Relaxed structures: P4/mbm Hf3Si2(110) on P6/mmm LaCu2(0001)

4 cells of Hf3Si2(110) on 9 of LaCu2(0001), with [001] along [1-100]; the film is strained by +1.8% and −2.5% in the plane and +0.3% along its normal. The learned potential PET-MAD placed the film on the substrate, for up to three pairs of terminations. DFT then relaxed up to 6 Å on each side of the interface, with the rest of the substrate held and the rest of the film rigid, and the same atoms of each slab alone.

The interface (54 Cu, 72 Hf, 27 La and 48 Si atoms), relaxed in r2SCAN+rVV10:
201
Lattice="0 7.4189 0 -19.275 -3.7095 0 0 0 38.4" pbc="T T F"
La -17.131 -0.006 7.301
La -12.848 -0.006 7.301
La -8.565 -0.006 7.301
La -4.281 -0.006 7.301
La -19.273 3.703 7.301
La -14.99 3.703 7.301
La -10.706 3.703 7.301
La -6.423 3.703 7.301
La -2.14 3.703 7.301
Cu -17.129 -2.477 8.934
Cu -19.273 -1.24 8.937
Cu -14.989 -1.24 8.937
Cu -10.706 -1.24 8.937
Cu -19.271 1.233 8.934
Cu -14.987 1.233 8.934
Cu -10.704 1.233 8.934
Cu -6.421 1.233 8.934
Cu -2.138 1.233 8.934
Cu -17.131 2.469 8.937
Cu -12.848 2.469 8.937
Cu -8.564 2.469 8.937
Cu -4.281 2.469 8.937
Cu -12.846 4.942 8.934
Cu -8.562 4.942 8.934
Cu -4.279 4.942 8.934
Cu -6.423 6.179 8.937
Cu -2.139 6.179 8.937
La -17.14 -0.006 10.893
La -12.857 -0.006 10.893
La -8.573 -0.006 10.893
La -4.29 -0.006 10.893
La -14.998 3.703 10.893
La -10.715 3.703 10.893
La -6.432 3.703 10.893
La -2.148 3.703 10.893
La -0.007 7.413 10.893
Cu -12.875 4.895 12.435
Cu -8.578 4.814 12.625
Cu -17.091 -2.425 12.741
Cu -10.694 1.252 12.701
Cu -6.414 1.279 12.722
Cu -17.105 2.439 12.75
Cu -0.014 4.988 12.729
Cu -6.406 6.182 12.672
Cu -10.821 -1.283 12.799
Cu -0.001 2.483 12.783
Cu -12.863 2.547 12.864
Cu -4.26 2.628 12.86
Cu -4.242 5.089 12.965
Cu -2.172 6.336 12.975
Cu -14.923 1.262 13.063
Cu -2.166 1.354 13.072
Cu -8.544 2.337 13.071
Cu -14.826 -1.193 13.157
La -8.6 -0.442 14.483
Cu -13.031 -2.09 14.671
La -17.115 -0.047 14.685
La -19.207 3.696 14.677
La -6.434 3.821 14.659
La -4.647 0.444 14.84
La -10.517 3.695 14.775
La -1.917 4.004 14.835
La -15.423 3.76 14.906
La -12.223 0.642 14.988
Cu -8.304 1.902 15.724
Cu -14.513 -0.824 16.123
Cu -2.358 6.657 16.23
Cu -2.11 1.633 16.308
Cu -4.704 5.529 16.32
Cu -4.217 3.153 16.402
Cu -11.609 -1.707 16.528
Cu -14.619 1.57 16.458
Cu -12.949 3.54 16.462
Cu -19.1 -1.842 16.939
Cu -16.925 1.831 16.946
Cu -9.351 5.538 17.02
Cu -6.967 5.595 17.011
Cu -16.434 -1.893 17.238
Cu -6.413 1.774 17.215
Cu -0.269 5.477 17.194
Cu -10.104 1.768 17.301
Si -8.23 0.132 17.534
Si -8.254 3.546 17.479
Si -17.924 3.707 17.578
Si -17.995 -0.037 17.672
Hf -13.375 -1.912 18.284
Hf -3.641 1.647 18.338
Hf -12.878 1.714 18.31
Hf -3.249 5.429 18.329
Hf -15.523 0.146 18.743
Hf -10.702 -0.303 18.794
Hf -5.825 -0.277 18.843
Hf -1.084 0.089 18.764
Hf -15.487 3.428 18.774
Hf -1.119 3.401 18.814
Hf -5.82 3.784 18.788
Hf -10.735 3.86 18.764
Hf -8.269 1.794 19.647
Hf -17.886 -1.93 19.687
Hf -17.996 1.791 19.68
Hf -8.258 5.489 19.657
Si -13.103 3.63 20.146
Si -13.116 -0.107 20.176
Si -3.45 -0.144 20.203
Si -3.477 3.577 20.18
Hf -14.799 -1.949 21.332
Si -19.134 -0.11 21.338
Si -16.715 -0.062 21.326
Si -9.491 -0.086 21.32
Si -7.076 -0.092 21.329
Hf -5.143 1.747 21.345
Hf -14.757 1.773 21.34
Hf -11.431 1.771 21.329
Si -19.139 3.634 21.331
Si -16.717 3.606 21.322
Si -9.494 3.63 21.307
Si -7.073 3.617 21.317
Hf -1.779 5.452 21.346
Hf -11.448 -1.943 21.372
Hf -1.813 1.751 21.363
Hf -5.123 5.459 21.374
Si -13.112 -0.084 22.59
Si -3.462 -0.098 22.606
Si -13.108 3.618 22.583
Si -3.468 3.61 22.597
Hf -8.288 1.767 23.049
Hf -17.909 -1.943 23.06
Hf -17.938 1.765 23.062
Hf -8.287 5.476 23.061
Hf -15.515 -0.09 23.829
Hf -10.696 -0.093 23.829
Hf -5.877 -0.09 23.829
Hf -1.059 -0.093 23.829
Hf -15.515 3.62 23.829
Hf -10.696 3.617 23.829
Hf -5.877 3.62 23.829
Hf -1.059 3.617 23.829
Hf -13.105 -1.946 24.586
Hf -13.105 1.763 24.586
Hf -3.468 1.763 24.586
Hf -3.468 5.473 24.586
Si -17.924 -0.092 25.083
Si -8.287 -0.092 25.083
Si -17.924 3.618 25.083
Si -8.287 3.618 25.083
Hf -16.249 -1.953 26.307
Si -14.3 -0.096 26.308
Si -11.912 -0.083 26.306
Si -4.662 -0.096 26.308
Si -2.274 -0.083 26.306
Hf -16.249 1.757 26.307
Hf -9.962 1.769 26.306
Hf -6.611 1.757 26.307
Hf -0.325 1.769 26.306
Si -14.3 3.613 26.308
Si -11.912 3.626 26.306
Si -4.662 3.613 26.308
Si -2.274 3.626 26.306
Hf -9.962 5.478 26.306
Hf -6.611 5.466 26.307
Hf -0.325 5.478 26.306
Si -17.925 -0.09 27.53
Si -8.287 -0.09 27.53
Si -17.925 3.619 27.53
Si -8.287 3.619 27.53
Hf -13.106 -1.946 28.035
Hf -13.106 1.764 28.035
Hf -3.469 1.764 28.035
Hf -3.469 5.473 28.035
Hf -15.509 -0.093 28.765
Hf -10.707 -0.091 28.766
Hf -5.871 -0.093 28.765
Hf -1.069 -0.091 28.766
Hf -15.509 3.616 28.765
Hf -10.707 3.619 28.766
Hf -5.871 3.616 28.765
Hf -1.069 3.619 28.766
Hf -17.927 -1.946 29.593
Hf -17.927 1.764 29.593
Hf -8.29 1.764 29.593
Hf -8.29 5.473 29.593
Si -13.107 -0.093 30.112
Si -3.469 -0.093 30.112
Si -13.107 3.616 30.112
Si -3.469 3.616 30.112
Hf -14.839 -1.946 31.094
Hf -11.378 -1.945 31.095
Hf -14.839 1.763 31.094
Hf -11.378 1.765 31.095
Hf -5.202 1.763 31.094
Hf -1.74 1.765 31.095
Hf -5.202 5.473 31.094
Hf -1.74 5.474 31.095
Si -19.124 -0.092 31.258
Si -16.728 -0.091 31.257
Si -9.486 -0.092 31.258
Si -7.09 -0.091 31.257
Si -19.124 3.618 31.258
Si -16.728 3.619 31.257
Si -9.486 3.618 31.258
Si -7.09 3.619 31.257

The strained slab of P4/mbm Hf3Si2(110) alone (72 Hf and 48 Si atoms), relaxed in r2SCAN+rVV10:
120
Lattice="0 7.4189 0 -19.275 -3.7095 0 0 0 26.88" pbc="T T F"
Si -8.284 -0.08 6.65
Si -8.284 3.618 6.65
Si -17.921 -0.086 6.651
Si -17.922 3.624 6.652
Hf -13.12 -1.939 7.203
Hf -13.085 1.767 7.194
Hf -3.482 1.77 7.191
Hf -3.453 5.477 7.205
Hf -15.499 -0.051 7.794
Hf -10.705 -0.116 7.793
Hf -5.864 -0.108 7.794
Hf -1.069 -0.053 7.794
Hf -15.499 3.586 7.794
Hf -5.864 3.644 7.794
Hf -1.069 3.593 7.794
Hf -10.705 3.655 7.792
Hf -17.911 -1.94 8.624
Hf -17.932 1.769 8.626
Hf -8.285 1.769 8.615
Hf -8.283 5.478 8.634
Si -13.102 -0.083 9.08
Si -3.466 -0.082 9.079
Si -13.102 3.621 9.079
Si -3.466 3.62 9.079
Hf -14.779 -1.941 10.283
Hf -11.43 -1.94 10.288
Si -19.136 -0.088 10.304
Si -16.707 -0.083 10.303
Si -9.498 -0.084 10.303
Si -7.07 -0.084 10.303
Hf -14.774 1.769 10.29
Hf -11.427 1.769 10.287
Hf -5.141 1.768 10.289
Hf -1.794 1.769 10.29
Si -19.136 3.627 10.303
Si -16.707 3.62 10.303
Si -9.499 3.622 10.303
Si -7.07 3.621 10.303
Hf -5.139 5.478 10.286
Hf -1.79 5.479 10.283
Si -13.103 -0.087 11.532
Si -3.465 -0.087 11.532
Si -13.103 3.624 11.532
Si -3.466 3.625 11.532
Hf -17.919 -1.941 12.024
Hf -17.924 1.769 12.024
Hf -8.285 1.769 12.025
Hf -8.284 5.478 12.023
Hf -15.512 -0.084 12.78
Hf -10.694 -0.087 12.781
Hf -5.875 -0.084 12.78
Hf -1.056 -0.087 12.781
Hf -15.512 3.625 12.78
Hf -10.694 3.622 12.781
Hf -5.875 3.625 12.78
Hf -1.056 3.622 12.781
Hf -13.103 -1.941 13.537
Hf -13.103 1.769 13.537
Hf -3.465 1.769 13.537
Hf -3.465 5.478 13.537
Si -17.922 -0.086 14.034
Si -8.284 -0.086 14.034
Si -17.922 3.623 14.034
Si -8.284 3.623 14.034
Hf -16.247 -1.947 15.258
Si -14.298 -0.091 15.259
Si -11.909 -0.078 15.257
Si -4.66 -0.091 15.259
Si -2.272 -0.078 15.257
Hf -16.247 1.762 15.258
Hf -9.96 1.774 15.257
Hf -6.609 1.762 15.258
Hf -0.322 1.774 15.257
Si -14.298 3.619 15.259
Si -11.909 3.632 15.257
Si -4.66 3.619 15.259
Si -2.272 3.632 15.257
Hf -9.96 5.484 15.257
Hf -6.609 5.472 15.258
Hf -0.322 5.484 15.257
Si -17.923 -0.085 16.481
Si -8.285 -0.085 16.481
Si -17.923 3.625 16.481
Si -8.285 3.625 16.481
Hf -13.104 -1.941 16.987
Hf -13.104 1.769 16.987
Hf -3.466 1.769 16.987
Hf -3.466 5.479 16.987
Hf -15.506 -0.088 17.716
Hf -10.704 -0.085 17.717
Hf -5.869 -0.088 17.716
Hf -1.067 -0.085 17.717
Hf -15.506 3.622 17.716
Hf -10.704 3.624 17.717
Hf -5.869 3.622 17.716
Hf -1.067 3.624 17.717
Hf -17.925 -1.941 18.544
Hf -17.925 1.769 18.544
Hf -8.287 1.769 18.544
Hf -8.287 5.479 18.544
Si -13.104 -0.088 19.063
Si -3.467 -0.088 19.063
Si -13.104 3.622 19.063
Si -3.467 3.622 19.063
Hf -14.837 -1.941 20.045
Hf -11.375 -1.939 20.046
Hf -14.837 1.769 20.045
Hf -11.375 1.77 20.046
Hf -5.199 1.769 20.045
Hf -1.738 1.77 20.046
Hf -5.199 5.478 20.045
Hf -1.738 5.48 20.046
Si -19.121 -0.086 20.21
Si -16.726 -0.085 20.209
Si -9.484 -0.086 20.21
Si -7.088 -0.085 20.209
Si -19.121 3.623 20.21
Si -16.726 3.624 20.209
Si -9.484 3.623 20.21
Si -7.088 3.624 20.209

The interface (54 Cu, 72 Hf, 27 La and 48 Si atoms), relaxed in r2SCAN+rVV10:
201
Lattice="0 7.4189 0 -19.275 -3.7095 0 0 0 38.4" pbc="T T F"
La -17.131 -0.006 6.885
La -12.848 -0.006 6.885
La -8.565 -0.006 6.885
La -4.281 -0.006 6.885
La -19.273 3.703 6.885
La -14.99 3.703 6.885
La -10.706 3.703 6.885
La -6.423 3.703 6.885
La -2.14 3.703 6.885
Cu -17.129 -2.477 8.518
Cu -19.273 -1.24 8.521
Cu -14.989 -1.24 8.521
Cu -10.706 -1.24 8.521
Cu -19.271 1.233 8.518
Cu -14.987 1.233 8.518
Cu -10.704 1.233 8.518
Cu -6.421 1.233 8.518
Cu -2.138 1.233 8.518
Cu -17.131 2.469 8.521
Cu -12.848 2.469 8.521
Cu -8.564 2.469 8.521
Cu -4.281 2.469 8.521
Cu -12.846 4.942 8.518
Cu -8.562 4.942 8.518
Cu -4.279 4.942 8.518
Cu -6.423 6.179 8.521
Cu -2.139 6.179 8.521
La -17.14 -0.006 10.477
La -12.857 -0.006 10.477
La -8.573 -0.006 10.477
La -4.29 -0.006 10.477
La -14.998 3.703 10.477
La -10.715 3.703 10.477
La -6.432 3.703 10.477
La -2.148 3.703 10.477
La -0.007 7.413 10.477
Cu -10.744 -1.293 12.223
Cu -15.009 -1.204 12.303
Cu -19.272 1.231 12.309
Cu -6.424 1.279 12.33
Cu -0.046 2.447 12.324
Cu -12.833 4.865 12.269
Cu -8.589 4.919 12.259
Cu -4.255 4.866 12.333
Cu -2.101 6.119 12.258
Cu -17.208 -2.477 12.383
Cu -6.447 -1.152 12.394
Cu -2.139 1.225 12.364
Cu -10.725 1.214 12.45
Cu -17.154 2.492 12.502
Cu -8.57 2.395 12.615
Cu -14.957 1.25 12.658
Cu -4.271 2.414 12.74
Cu -12.79 2.411 12.753
La -14.957 3.919 14.143
La -6.49 3.95 14.143
La -4.007 -0.299 14.213
La -17.269 -0.007 14.167
La -12.764 -0.336 14.32
La -8.933 -0.238 14.355
La -1.969 3.682 14.397
La -10.571 3.786 14.446
La -0.198 7.335 14.405
Cu -6.407 1.022 14.681
Cu -14.764 1.381 15.459
Cu -4.495 2.398 15.532
Cu -12.577 2.283 15.567
Cu -8.227 2.218 15.699
Cu -17.016 2.584 15.714
Cu -17.575 -2.34 15.916
Cu -15.133 -1.077 15.925
Cu -6.542 -1.106 15.904
Cu -4.122 4.805 16.025
Cu -12.985 4.631 16.442
Cu -18.866 0.844 16.534
Cu -10.558 1.306 16.524
Cu -8.708 4.683 16.451
Cu -2.811 0.836 16.552
Cu -0.802 2.16 16.57
Cu -1.676 5.92 16.613
Cu -10.913 -1.274 16.686
Hf -5.98 0.989 17.401
Hf -15.646 -3.011 17.547
Hf -16.052 0.872 17.587
Hf -6.251 4.396 17.581
Hf -13.327 -0.786 18.021
Hf -8.613 -0.715 18.012
Hf -13.351 2.473 18.082
Hf -18.319 2.947 18.052
Hf -3.629 2.888 18.069
Hf -3.746 6.286 18.134
Hf -18.177 -1.191 18.191
Hf -8.628 2.534 18.168
Hf -10.965 4.537 18.841
Hf -1.23 4.536 18.939
Hf -10.983 0.828 19.032
Hf -1.413 0.833 18.964
Si -15.747 -1.052 19.414
Si -6.171 -0.975 19.353
Si -6.123 2.64 19.455
Si -15.804 2.67 19.462
Si -12.181 -1.051 20.591
Si -9.761 -1.041 20.59
Hf -17.476 0.816 20.629
Hf -14.121 0.824 20.626
Hf -7.822 0.829 20.639
Hf -4.453 0.821 20.622
Si -12.178 2.701 20.599
Si -9.774 2.709 20.632
Si -2.54 2.715 20.613
Si -0.137 2.66 20.633
Hf -14.108 4.528 20.612
Hf -7.816 4.55 20.591
Hf -4.502 4.553 20.616
Si -2.529 6.364 20.617
Si -0.124 6.415 20.611
Hf -17.443 -2.88 20.655
Si -6.151 -1.021 21.843
Si -15.781 -1.027 21.862
Si -15.786 2.678 21.877
Si -6.146 2.688 21.868
Hf -10.975 0.824 22.347
Hf -1.348 0.828 22.343
Hf -10.973 4.544 22.328
Hf -1.314 4.542 22.342
Hf -18.196 -1.023 23.107
Hf -13.377 -1.026 23.107
Hf -8.558 -1.023 23.107
Hf -18.196 2.687 23.107
Hf -13.377 2.683 23.107
Hf -8.558 2.687 23.107
Hf -3.74 2.683 23.107
Hf -3.74 6.393 23.107
Hf -15.786 -2.88 23.863
Hf -15.786 0.83 23.863
Hf -6.149 0.83 23.863
Hf -6.149 4.539 23.863
Si -10.968 -1.025 24.361
Si -10.968 2.685 24.361
Si -1.33 2.685 24.361
Si -1.33 6.394 24.361
Hf -18.93 -2.886 25.584
Si -16.981 -1.029 25.586
Si -14.593 -1.016 25.584
Si -7.344 -1.029 25.586
Hf -18.93 0.824 25.584
Hf -12.643 0.836 25.584
Hf -9.293 0.824 25.584
Hf -3.006 0.836 25.584
Si -16.981 2.68 25.586
Si -14.593 2.693 25.584
Si -7.344 2.68 25.586
Si -4.955 2.693 25.584
Hf -12.643 4.545 25.584
Hf -9.293 4.533 25.584
Hf -3.006 4.545 25.584
Si -4.955 6.403 25.584
Si -10.969 -1.024 26.796
Si -10.969 2.686 26.796
Si -1.332 2.686 26.796
Si -1.332 6.395 26.796
Hf -15.787 -2.879 27.302
Hf -15.787 0.831 27.302
Hf -6.149 0.831 27.302
Hf -6.149 4.54 27.302
Hf -18.195 -1.028 28.041
Hf -13.383 -1.025 28.043
Hf -8.557 -1.028 28.041
Hf -18.195 2.682 28.041
Hf -13.383 2.685 28.043
Hf -8.557 2.682 28.041
Hf -3.745 2.685 28.043
Hf -3.745 6.394 28.043
Hf -10.969 0.83 28.835
Hf -1.332 0.83 28.835
Hf -10.969 4.539 28.835
Hf -1.332 4.539 28.835
Si -15.79 -1.024 29.278
Si -6.152 -1.024 29.278
Si -15.79 2.686 29.278
Si -6.152 2.686 29.278
Hf -17.455 -2.88 30.54
Si -12.149 -1.025 30.483
Si -9.787 -1.026 30.482
Hf -17.455 0.829 30.54
Hf -14.125 0.83 30.539
Hf -7.817 0.829 30.54
Hf -4.487 0.83 30.539
Si -12.149 2.685 30.483
Si -9.787 2.684 30.482
Si -2.512 2.685 30.483
Si -0.149 2.684 30.482
Hf -14.125 4.539 30.539
Hf -7.817 4.539 30.54
Hf -4.487 4.539 30.539
Si -2.512 6.394 30.483
Si -0.149 6.393 30.482
Si -15.788 -1.026 31.638
Si -6.15 -1.026 31.638
Si -15.788 2.684 31.638
Si -6.15 2.684 31.638

The strained slab of P4/mbm Hf3Si2(110) alone (72 Hf and 48 Si atoms), relaxed in r2SCAN+rVV10:
120
Lattice="0 7.4189 0 -19.275 -3.7095 0 0 0 28" pbc="T T F"
Hf -15.73 0.805 6.939
Hf -6.218 0.825 6.943
Hf -15.876 -2.888 6.96
Hf -6.067 4.517 6.958
Hf -13.385 -1.211 7.505
Hf -8.561 -1.222 7.502
Hf -18.218 -0.814 7.501
Hf -18.215 2.447 7.5
Hf -3.728 2.443 7.501
Hf -13.385 2.839 7.505
Hf -8.561 2.853 7.503
Hf -3.73 6.603 7.5
Hf -10.971 0.815 8.365
Hf -1.266 0.814 8.375
Hf -10.974 4.524 8.4
Hf -1.405 4.525 8.375
Si -15.796 -1.035 8.802
Si -6.151 -1.036 8.796
Si -15.794 2.663 8.796
Si -6.15 2.667 8.803
Hf -17.492 -2.895 9.965
Si -12.188 -1.039 9.995
Si -9.757 -1.038 9.995
Hf -17.446 0.816 10.026
Hf -14.107 0.815 9.971
Hf -7.839 0.815 9.97
Hf -4.5 0.814 10.026
Si -2.549 2.642 10
Si -12.188 2.667 9.995
Si -9.757 2.67 9.996
Si -0.122 2.697 10
Hf -14.128 4.523 10.006
Hf -7.817 4.526 10.01
Hf -4.453 4.525 9.966
Si -2.549 6.406 9.999
Si -0.122 6.353 9.999
Si -15.79 -1.043 11.24
Si -6.154 -1.042 11.238
Si -15.791 2.673 11.238
Si -6.155 2.672 11.24
Hf -10.972 0.815 11.705
Hf -1.319 0.815 11.717
Hf -10.973 4.524 11.725
Hf -1.351 4.525 11.717
Hf -18.201 -1.038 12.488
Hf -13.382 -1.041 12.488
Hf -8.563 -1.038 12.488
Hf -18.201 2.671 12.488
Hf -13.382 2.668 12.488
Hf -8.563 2.671 12.488
Hf -3.745 2.668 12.488
Hf -3.745 6.378 12.488
Hf -15.791 -2.895 13.244
Hf -15.791 0.815 13.244
Hf -6.154 0.815 13.244
Hf -6.154 4.524 13.244
Si -10.973 -1.04 13.742
Si -10.973 2.67 13.742
Si -1.335 2.67 13.742
Si -1.335 6.379 13.742
Hf -18.935 -2.901 14.965
Si -16.986 -1.044 14.967
Si -14.598 -1.032 14.965
Si -7.348 -1.045 14.967
Hf -18.935 0.809 14.965
Hf -12.648 0.82 14.965
Hf -9.297 0.809 14.965
Hf -3.011 0.82 14.965
Si -16.986 2.665 14.967
Si -14.598 2.678 14.965
Si -7.348 2.665 14.967
Si -4.96 2.678 14.965
Hf -12.648 4.53 14.965
Hf -9.297 4.518 14.965
Hf -3.011 4.53 14.965
Si -4.96 6.387 14.965
Si -10.974 -1.039 16.177
Si -10.974 2.671 16.177
Si -1.336 2.671 16.177
Si -1.336 6.38 16.177
Hf -15.791 -2.894 16.683
Hf -15.791 0.816 16.683
Hf -6.154 0.816 16.683
Hf -6.154 4.525 16.683
Hf -18.2 -1.043 17.422
Hf -13.388 -1.04 17.424
Hf -8.562 -1.043 17.422
Hf -18.2 2.667 17.422
Hf -13.388 2.67 17.424
Hf -8.562 2.667 17.422
Hf -3.75 2.67 17.424
Hf -3.75 6.379 17.424
Hf -10.974 0.814 18.216
Hf -1.337 0.815 18.216
Hf -10.974 4.524 18.216
Hf -1.337 4.524 18.216
Si -15.794 -1.039 18.659
Si -6.157 -1.039 18.659
Si -15.794 2.671 18.659
Si -6.157 2.671 18.659
Hf -17.459 -2.896 19.921
Si -12.154 -1.04 19.864
Si -9.792 -1.041 19.863
Hf -17.459 0.814 19.921
Hf -14.129 0.815 19.92
Hf -7.822 0.814 19.921
Hf -4.492 0.815 19.92
Si -12.154 2.67 19.864
Si -9.792 2.669 19.863
Si -2.516 2.67 19.864
Si -0.154 2.669 19.863
Hf -14.129 4.524 19.92
Hf -7.822 4.524 19.921
Hf -4.492 4.524 19.92
Si -2.516 6.379 19.864
Si -0.154 6.378 19.863
Si -15.792 -1.041 21.019
Si -6.155 -1.041 21.019
Si -15.792 2.669 21.019
Si -6.155 2.669 21.019

The interface (54 Cu, 72 Hf, 27 La and 48 Si atoms), relaxed in r2SCAN+rVV10:
201
Lattice="0 7.4189 0 -19.275 -3.7095 0 0 0 38.4" pbc="T T F"
La -17.131 -0.006 7.117
La -12.848 -0.006 7.117
La -8.565 -0.006 7.117
La -4.281 -0.006 7.117
La -19.273 3.703 7.117
La -14.99 3.703 7.117
La -10.706 3.703 7.117
La -6.423 3.703 7.117
La -2.14 3.703 7.117
Cu -17.129 -2.477 8.75
Cu -19.273 -1.24 8.753
Cu -14.989 -1.24 8.753
Cu -10.706 -1.24 8.753
Cu -19.271 1.233 8.75
Cu -14.987 1.233 8.75
Cu -10.704 1.233 8.75
Cu -6.421 1.233 8.75
Cu -2.138 1.233 8.75
Cu -17.131 2.469 8.753
Cu -12.848 2.469 8.753
Cu -8.564 2.469 8.753
Cu -4.281 2.469 8.753
Cu -12.846 4.942 8.75
Cu -8.562 4.942 8.75
Cu -4.279 4.942 8.75
Cu -6.423 6.179 8.753
Cu -2.139 6.179 8.753
La -17.14 -0.006 10.709
La -12.857 -0.006 10.709
La -8.573 -0.006 10.709
La -4.29 -0.006 10.709
La -14.998 3.703 10.709
La -10.715 3.703 10.709
La -6.432 3.703 10.709
La -2.148 3.703 10.709
La -0.007 7.413 10.709
Cu -10.666 1.259 12.444
Cu -8.623 4.969 12.443
Cu -15.002 -1.274 12.463
Cu -10.736 -1.242 12.537
Cu -4.284 2.438 12.469
Cu -8.553 2.467 12.542
Cu -17.164 2.576 12.539
Cu -0.005 5.064 12.495
Cu -2.13 6.273 12.535
Cu -6.473 -1.201 12.575
Cu -12.815 2.502 12.575
Cu -0.007 2.57 12.739
Cu -2.103 1.382 12.84
Cu -12.85 -2.403 12.871
Cu -17.181 -2.313 12.884
Cu -14.96 1.109 12.895
Cu -6.437 1.309 12.89
Cu -4.328 4.823 12.896
La -4.225 -0.081 14.297
La -15.054 3.621 14.289
La -8.728 -0.061 14.484
La -10.567 3.648 14.482
La -12.402 0.232 14.616
La -6.884 3.957 14.608
La -17.464 0.455 14.681
La -1.825 4.152 14.672
Cu -15.015 -0.873 14.775
Cu -4.281 2.837 14.783
La -0.02 0.047 14.85
Cu -13.169 -2.295 15.786
Cu -6.137 1.415 15.773
Cu -16.97 -2.074 15.93
Cu -2.326 1.655 15.977
Cu -14.816 1.249 16.064
Cu -4.473 4.956 16.067
Cu -10.924 -1.501 16.436
Cu -8.375 2.22 16.425
Cu -6.886 -0.826 16.471
Cu 0 2.499 16.517
Cu -16.819 2.909 16.535
Cu -12.417 2.881 16.469
Cu -2.481 6.618 16.539
Cu -10.501 1.172 16.972
Cu -8.793 4.879 16.963
Si -14.571 -0.789 17.121
Si -4.735 2.916 17.123
Si -4.764 -0.585 17.326
Si -14.542 3.129 17.324
Cu -0.019 4.975 17.309
Si -8.425 -0.655 18.413
Si -10.886 3.055 18.415
Hf -16.198 -2.52 18.498
Si -18.104 -0.638 18.487
Si -10.853 -0.624 18.535
Hf -16.177 1.173 18.524
Hf -12.871 1.159 18.481
Hf -6.496 1.2 18.476
Hf -3.114 1.184 18.511
Si -18.12 3.03 18.503
Si -8.459 3.081 18.531
Si -1.203 3.066 18.476
Hf -12.811 4.912 18.479
Hf -6.438 4.867 18.48
Hf -3.128 4.878 18.527
Si -1.187 6.739 18.506
Si -14.499 -0.68 19.668
Si -4.817 -0.68 19.71
Si -14.493 3.034 19.709
Si -4.812 3.029 19.668
Hf -9.658 1.205 20.11
Hf -0.016 1.205 20.116
Hf -9.652 4.914 20.107
Hf -0.017 4.888 20.231
Hf -16.893 -0.683 20.945
Hf -12.079 -0.664 20.932
Hf -7.245 -0.662 20.916
Hf -7.231 3.04 20.932
Hf -2.415 3.032 20.943
Hf -12.064 3.051 20.916
Hf -16.894 3.046 20.954
Hf -2.415 6.753 20.955
Hf -14.48 -2.519 21.675
Hf -14.479 1.184 21.68
Hf -4.829 1.19 21.674
Hf -4.832 4.892 21.682
Si -9.653 -0.662 22.164
Si -9.655 3.049 22.164
Si -0.017 3.024 22.194
Si -0.017 6.77 22.192
Hf -17.617 -2.528 23.407
Si -15.668 -0.672 23.408
Si -13.279 -0.659 23.406
Si -6.03 -0.672 23.408
Si -3.642 -0.659 23.406
Hf -17.617 1.181 23.407
Hf -11.33 1.193 23.406
Hf -7.979 1.181 23.407
Hf -1.692 1.193 23.406
Si -15.668 3.038 23.408
Si -6.03 3.038 23.408
Si -13.279 3.05 23.406
Si -3.642 3.051 23.406
Hf -11.33 4.903 23.406
Hf -7.979 4.891 23.407
Hf -1.692 4.903 23.406
Si -9.655 -0.667 24.631
Si -9.655 3.042 24.631
Si -0.018 3.042 24.631
Si -0.018 6.752 24.631
Hf -14.472 -2.523 25.13
Hf -14.472 1.187 25.13
Hf -4.835 1.187 25.13
Hf -4.835 4.896 25.13
Hf -16.883 -0.669 25.885
Hf -12.064 -0.665 25.885
Hf -7.245 -0.669 25.885
Hf -16.883 3.041 25.885
Hf -12.064 3.044 25.885
Hf -7.245 3.041 25.885
Hf -2.426 3.044 25.885
Hf -2.426 6.754 25.885
Hf -9.655 1.188 26.637
Hf -0.017 1.188 26.637
Hf -9.655 4.898 26.637
Hf -0.017 4.898 26.637
Si -14.473 -0.667 27.12
Si -4.835 -0.667 27.12
Si -14.473 3.042 27.12
Si -4.835 3.042 27.12
Hf -16.153 -2.522 28.353
Si -18.084 -0.667 28.351
Si -10.861 -0.665 28.353
Si -8.447 -0.667 28.351
Hf -16.153 1.188 28.353
Hf -12.793 1.188 28.354
Hf -6.515 1.188 28.353
Hf -3.156 1.188 28.354
Si -18.084 3.043 28.351
Si -10.861 3.044 28.353
Si -8.447 3.043 28.351
Si -1.223 3.044 28.353
Hf -12.793 4.897 28.354
Hf -6.515 4.897 28.353
Hf -3.156 4.897 28.354
Si -1.223 6.754 28.353
Si -14.473 -0.668 29.537
Si -4.836 -0.668 29.537
Si -14.473 3.041 29.537
Si -4.836 3.041 29.537
Hf -9.654 1.187 29.963
Hf -0.016 1.187 29.963
Hf -9.654 4.896 29.963
Hf -0.016 4.896 29.963
Hf -16.902 -0.667 30.846
Hf -12.045 -0.668 30.845
Hf -7.265 -0.668 30.846
Hf -16.902 3.042 30.846
Hf -12.045 3.041 30.845
Hf -7.265 3.042 30.846
Hf -2.407 3.041 30.845
Hf -2.407 6.751 30.845
Hf -14.48 -2.521 31.39
Hf -14.48 1.188 31.39
Hf -4.843 1.188 31.39
Hf -4.843 4.897 31.39
